Relaxed structures from a DFT study of the gas-phase silylation Ru(Me-amd)2(CO)2 + Si2H6 → Ru(Me-amd)(SiH3)(CO)2 + SiH3N(C(CH3)(NCH3))(CH3); Me-amd: N,N'-dimethylacetamidinate

They can include metastable forms and fragments. Learned potentials proposed many of the starting structures.

A free molecule (6 C, 12 H, 2 N, 2 O, 1 Ru and 1 Si atoms, singlet), relaxed in ωB97X-D3(BJ):
24
pbc="F F F"
Ru -0.374 -0.289 -1.536
C 0.615 2.507 0.026
H 0.783 2.96 -0.961
H 1.607 2.305 0.471
H 0.105 3.262 0.65
N -0.177 1.31 -0.138
C -0.655 0.586 0.87
C -0.546 0.939 2.324
H -0.3 1.998 2.467
H 0.25 0.331 2.784
H -1.484 0.712 2.85
N -1.191 -0.545 0.412
C -1.582 -1.639 1.269
H -2.175 -2.36 0.687
H -2.208 -1.304 2.114
H -0.712 -2.182 1.683
C 0.409 0.39 -3.092
O 0.915 0.828 -4.024
C -0.733 -1.925 -2.369
O -0.928 -2.952 -2.841
Si 1.718 -1.098 -1.03
H 2.712 0.013 -0.962
H 2.268 -2.11 -1.976
H 1.684 -1.736 0.32

The products' complex (10 C, 24 H, 4 N, 2 O, 1 Ru and 2 Si atoms, singlet), relaxed in ωB97X-D3(BJ):
43
pbc="F F F"
Ru 0.505 -1.165 -1.048
C -0.137 2.058 2.124
H 0.188 3.034 1.741
H -1.153 1.865 1.745
H -0.18 2.122 3.224
N 0.799 1.043 1.673
C 0.604 -0.28 1.892
C -0.408 -0.719 2.913
H -1.347 -0.164 2.785
H -0.03 -0.517 3.929
H -0.622 -1.79 2.825
N 1.399 -1.065 1.22
C 1.618 -2.425 1.694
H 0.703 -3.041 1.7
H 2.341 -2.917 1.029
H 2.042 -2.431 2.714
C 0.617 2.027 -2.078
H 0.075 2.078 -3.039
H 0.519 3.007 -1.577
H 1.682 1.881 -2.306
N 0.165 0.937 -1.241
C -1.087 0.848 -0.805
C -2.106 1.939 -0.971
H -1.657 2.926 -0.796
H -2.483 1.919 -2.007
H -2.961 1.808 -0.295
N -1.313 -0.348 -0.281
C -2.619 -0.851 0.064
H -3.228 -0.114 0.618
H -3.193 -1.164 -0.827
H -2.506 -1.735 0.71
C 2.163 -1.442 -1.858
O 3.175 -1.587 -2.379
C 0.191 -2.995 -0.956
O -0.075 -4.113 -0.953
Si -0.436 -1.2 -3.181
H -1.778 -0.532 -3.19
H -0.663 -2.547 -3.79
H 0.38 -0.45 -4.187
Si 2.362 1.381 0.909
H 3.423 0.983 1.868
H 2.337 2.87 0.819
H 2.693 0.868 -0.429

A free molecule (6 C, 12 H, 2 N, 2 O, 1 Ru and 1 Si atoms, singlet), relaxed in ωB97X-V:
24
pbc="F F F"
Ru -0.364 -0.281 -1.503
C 0.587 2.519 0.013
H 0.764 2.98 -0.97
H 1.576 2.299 0.459
H 0.083 3.274 0.642
N -0.225 1.335 -0.166
C -0.674 0.591 0.84
C -0.518 0.921 2.298
H -0.256 1.975 2.452
H 0.283 0.294 2.727
H -1.445 0.696 2.847
N -1.23 -0.533 0.391
C -1.594 -1.628 1.262
H -2.172 -2.369 0.688
H -2.231 -1.295 2.102
H -0.712 -2.146 1.686
C 0.418 0.407 -3.059
O 0.911 0.854 -3.995
C -0.733 -1.921 -2.333
O -0.95 -2.943 -2.807
Si 1.741 -1.117 -1.012
H 2.741 -0.011 -0.899
H 2.297 -2.102 -1.985
H 1.7 -1.798 0.32
